Relaxed crystal structures

Gd8Ga7AlO24 (P-1), relaxed in r2SCAN:
{"group": "P-1", "cell": {"a": 7.656, "b": 7.657, "c": 9.268, "alpha": 113.46, "beta": 113.43, "gamma": 92.09}, "sites": [["Gd", "2i", 0.148, 0.5877, 0.7505], ["Gd", "2i", 0.1635, 0.106, 0.752], ["Gd", "2i", 0.3403, 0.3988, 0.25], ["Gd", "2i", 0.3533, 0.9105, 0.2488], ["Ga", "1a", 0, 0, 0], ["Ga", "1c", 0, 0.5, 0], ["Ga", "1d", 0.5, 0, 0], ["Ga", "2i", 0.2496, 0.7502, 0.5002], ["Ga", "2i", 0.2505, 0.2501, 0.5009], ["Al", "1e", 0.5, 0.5, 0], ["O", "2i", 0.0221, 0.7245, 0.9495], ["O", "2i", 0.0251, 0.2269, 0.5509], ["O", "2i", 0.0909, 0.0621, 0.2499], ["O", "2i", 0.1771, 0.4752, 0.452], ["O", "2i", 0.1847, 0.6589, 0.2496], ["O", "2i", 0.2327, 0.4304, 0.9538], ["O", "2i", 0.2763, 0.0729, 0.0509], ["O", "2i", 0.314, 0.8423, 0.7508], ["O", "2i", 0.3243, 0.0254, 0.5505], ["O", "2i", 0.4104, 0.4353, 0.7561], ["O", "2i", 0.476, 0.2752, 0.4517], ["O", "2i", 0.4769, 0.768, 0.0473]]}

PrGd7Ga8O24 (Cm), relaxed in r2SCAN:
{"group": "Cm", "cell": {"a": 10.684, "b": 15.27, "c": 7.687, "beta": 133.92}, "sites": [["Pr", "2a", 0, 0, 0], ["Gd", "2a", 0.0177, 0, 0.5082], ["Gd", "2a", 0.5008, 0, 0.008], ["Gd", "2a", 0.5162, 0, 0.5074], ["Gd", "4b", 0.4438, 0.2505, 0.3912], ["Gd", "4b", 0.4574, 0.2501, 0.8891], ["Ga", "4b", 0.2284, 0.3744, 0.4469], ["Ga", "4b", 0.2284, 0.3745, 0.9487], ["Ga", "4b", 0.2306, 0.1254, 0.45], ["Ga", "4b", 0.2321, 0.1258, 0.9497], ["O", "2a", 0.1772, 0, 0.9217], ["O", "2a", 0.2675, 0, 0.4284], ["O", "2a", 0.6682, 0, 0.9211], ["O", "2a", 0.7658, 0, 0.4252], ["O", "4b", 0.1809, 0.3498, 0.1506], ["O", "4b", 0.1827, 0.1504, 0.1516], ["O", "4b", 0.1957, 0.2499, 0.4763], ["O", "4b", 0.2709, 0.3973, 0.7407], ["O", "4b", 0.2801, 0.101, 0.748], ["O", "4b", 0.2931, 0.2499, 0.9789], ["O", "4b", 0.4801, 0.0998, 0.2472], ["O", "4b", 0.4797, 0.1513, 0.6517], ["O", "4b", 0.4803, 0.3507, 0.6528], ["O", "4b", 0.4796, 0.3988, 0.2499]]}

Gd7TmGa8O24 (Cm), relaxed in r2SCAN:
{"group": "Cm", "cell": {"a": 10.608, "b": 15.195, "c": 7.665, "beta": 133.75}, "sites": [["Gd", "2a", 0, 0, 0], ["Gd", "2a", 0.0144, 0, 0.5005], ["Gd", "2a", 0.4994, 0, 0.0007], ["Gd", "4b", 0.4389, 0.2503, 0.3791], ["Gd", "4b", 0.4539, 0.2495, 0.8771], ["Tm", "2a", 0.5209, 0, 0.5067], ["Ga", "4b", 0.2255, 0.3754, 0.4393], ["Ga", "4b", 0.2262, 0.3755, 0.9381], ["Ga", "4b", 0.2285, 0.1241, 0.4388], ["Ga", "4b", 0.2277, 0.1245, 0.9416], ["O", "2a", 0.1627, 0, 0.9078], ["O", "2a", 0.269, 0, 0.41], ["O", "2a", 0.6594, 0, 0.902], ["O", "2a", 0.7606, 0, 0.41], ["O", "4b", 0.1753, 0.1507, 0.1381], ["O", "4b", 0.1758, 0.3509, 0.139], ["O", "4b", 0.1923, 0.2501, 0.4666], ["O", "4b", 0.2726, 0.4021, 0.7348], ["O", "4b", 0.277, 0.0999, 0.7387], ["O", "4b", 0.29, 0.25, 0.9685], ["O", "4b", 0.4758, 0.0975, 0.2448], ["O", "4b", 0.4768, 0.3501, 0.6402], ["O", "4b", 0.4772, 0.4012, 0.2379], ["O", "4b", 0.4776, 0.1503, 0.6394]]}

LaGd7Ga8O24 (Cm), relaxed in r2SCAN:
{"group": "Cm", "cell": {"a": 10.7, "b": 15.285, "c": 7.689, "beta": 133.97}, "sites": [["La", "2a", 0, 0, 0], ["Gd", "2a", 0.0201, 0, 0.5151], ["Gd", "2a", 0.5023, 0, 0.0155], ["Gd", "2a", 0.5167, 0, 0.5139], ["Gd", "4b", 0.4467, 0.2507, 0.4001], ["Gd", "4b", 0.4597, 0.2498, 0.8971], ["Ga", "4b", 0.23, 0.3743, 0.454], ["Ga", "4b", 0.2303, 0.3746, 0.9569], ["Ga", "4b", 0.2322, 0.1255, 0.4569], ["Ga", "4b", 0.2351, 0.1262, 0.9578], ["O", "2a", 0.1825, 0, 0.9303], ["O", "2a", 0.269, 0, 0.4359], ["O", "2a", 0.6701, 0, 0.9288], ["O", "2a", 0.7689, 0, 0.4348], ["O", "4b", 0.183, 0.3499, 0.1586], ["O", "4b", 0.1865, 0.1512, 0.1609], ["O", "4b", 0.198, 0.25, 0.4839], ["O", "4b", 0.2709, 0.3968, 0.7468], ["O", "4b", 0.2823, 0.1014, 0.7554], ["O", "4b", 0.2953, 0.25, 0.9867], ["O", "4b", 0.4815, 0.3979, 0.2591], ["O", "4b", 0.4825, 0.0998, 0.2548], ["O", "4b", 0.4817, 0.1514, 0.66], ["O", "4b", 0.4826, 0.351, 0.6623]]}

Gd7YGa8O24 (Cm), relaxed in r2SCAN:
{"group": "Cm", "cell": {"a": 10.628, "b": 15.212, "c": 7.674, "beta": 133.8}, "sites": [["Gd", "2a", 0, 0, 0], ["Gd", "2a", 0.0149, 0, 0.5003], ["Gd", "2a", 0.4997, 0, 0.0006], ["Gd", "4b", 0.4394, 0.2501, 0.3793], ["Gd", "4b", 0.4545, 0.2498, 0.8783], ["Y", "2a", 0.518, 0, 0.5037], ["Ga", "4b", 0.2266, 0.3752, 0.4396], ["Ga", "4b", 0.2271, 0.3752, 0.9393], ["Ga", "4b", 0.2279, 0.1246, 0.4393], ["Ga", "4b", 0.2276, 0.1248, 0.9406], ["O", "2a", 0.1639, 0, 0.9095], ["O", "2a", 0.2646, 0, 0.4104], ["O", "2a", 0.6626, 0, 0.9072], ["O", "2a", 0.7612, 0, 0.4108], ["O", "4b", 0.1768, 0.1504, 0.1395], ["O", "4b", 0.1771, 0.3503, 0.1399], ["O", "4b", 0.193, 0.25, 0.4675], ["O", "4b", 0.2752, 0.4009, 0.7372], ["O", "4b", 0.277, 0.0999, 0.7388], ["O", "4b", 0.29, 0.25, 0.9684], ["O", "4b", 0.4766, 0.0987, 0.2416], ["O", "4b", 0.4774, 0.3499, 0.6405], ["O", "4b", 0.4772, 0.4006, 0.2385], ["O", "4b", 0.4778, 0.15, 0.6399]]}

Gd7LuGa8O24 (Cm), relaxed in r2SCAN:
{"group": "Cm", "cell": {"a": 10.608, "b": 15.198, "c": 7.664, "beta": 133.75}, "sites": [["Gd", "2a", 0, 0, 0], ["Gd", "2a", 0.0145, 0, 0.5005], ["Gd", "2a", 0.4994, 0, 0.0007], ["Gd", "4b", 0.4389, 0.2503, 0.3792], ["Gd", "4b", 0.454, 0.2496, 0.8771], ["Lu", "2a", 0.5207, 0, 0.5064], ["Ga", "4b", 0.2256, 0.3754, 0.4394], ["Ga", "4b", 0.2262, 0.3754, 0.938], ["Ga", "4b", 0.2277, 0.1245, 0.9416], ["Ga", "4b", 0.2285, 0.1242, 0.4388], ["O", "2a", 0.1625, 0, 0.9074], ["O", "2a", 0.2694, 0, 0.41], ["O", "2a", 0.6594, 0, 0.9019], ["O", "2a", 0.7608, 0, 0.4097], ["O", "4b", 0.1754, 0.1507, 0.1382], ["O", "4b", 0.1759, 0.3509, 0.1391], ["O", "4b", 0.1922, 0.2501, 0.4665], ["O", "4b", 0.2729, 0.402, 0.735], ["O", "4b", 0.2771, 0.0999, 0.7387], ["O", "4b", 0.2901, 0.2499, 0.9687], ["O", "4b", 0.4758, 0.0973, 0.2452], ["O", "4b", 0.4769, 0.3501, 0.6402], ["O", "4b", 0.4774, 0.4012, 0.238], ["O", "4b", 0.4776, 0.1506, 0.6399]]}

Gd8Ga7BO24 (P-1), relaxed in r2SCAN:
{"group": "P-1", "cell": {"a": 7.745, "b": 7.751, "c": 9.15, "alpha": 112.47, "beta": 113.32, "gamma": 93.17}, "sites": [["Gd", "2i", 0.1552, 0.5835, 0.759], ["Gd", "2i", 0.187, 0.1194, 0.7656], ["Gd", "2i", 0.3411, 0.4062, 0.2462], ["Gd", "2i", 0.3515, 0.9156, 0.2498], ["Ga", "1a", 0, 0, 0], ["Ga", "1c", 0, 0.5, 0], ["Ga", "1d", 0.5, 0, 0], ["Ga", "2i", 0.2263, 0.2326, 0.4747], ["Ga", "2i", 0.2464, 0.7503, 0.5], ["B", "1e", 0.5, 0.5, 0], ["O", "2i", 0.0237, 0.7255, 0.9407], ["O", "2i", 0.037, 0.2369, 0.5624], ["O", "2i", 0.0787, 0.0418, 0.2425], ["O", "2i", 0.1817, 0.473, 0.4584], ["O", "2i", 0.197, 0.6607, 0.257], ["O", "2i", 0.2059, 0.4224, 0.9515], ["O", "2i", 0.2752, 0.0857, 0.0553], ["O", "2i", 0.3074, 0.8334, 0.7437], ["O", "2i", 0.3241, 0.03, 0.5533], ["O", "2i", 0.4364, 0.4537, 0.8262], ["O", "2i", 0.4652, 0.2782, 0.4548], ["O", "2i", 0.4674, 0.7936, 0.0523]]}
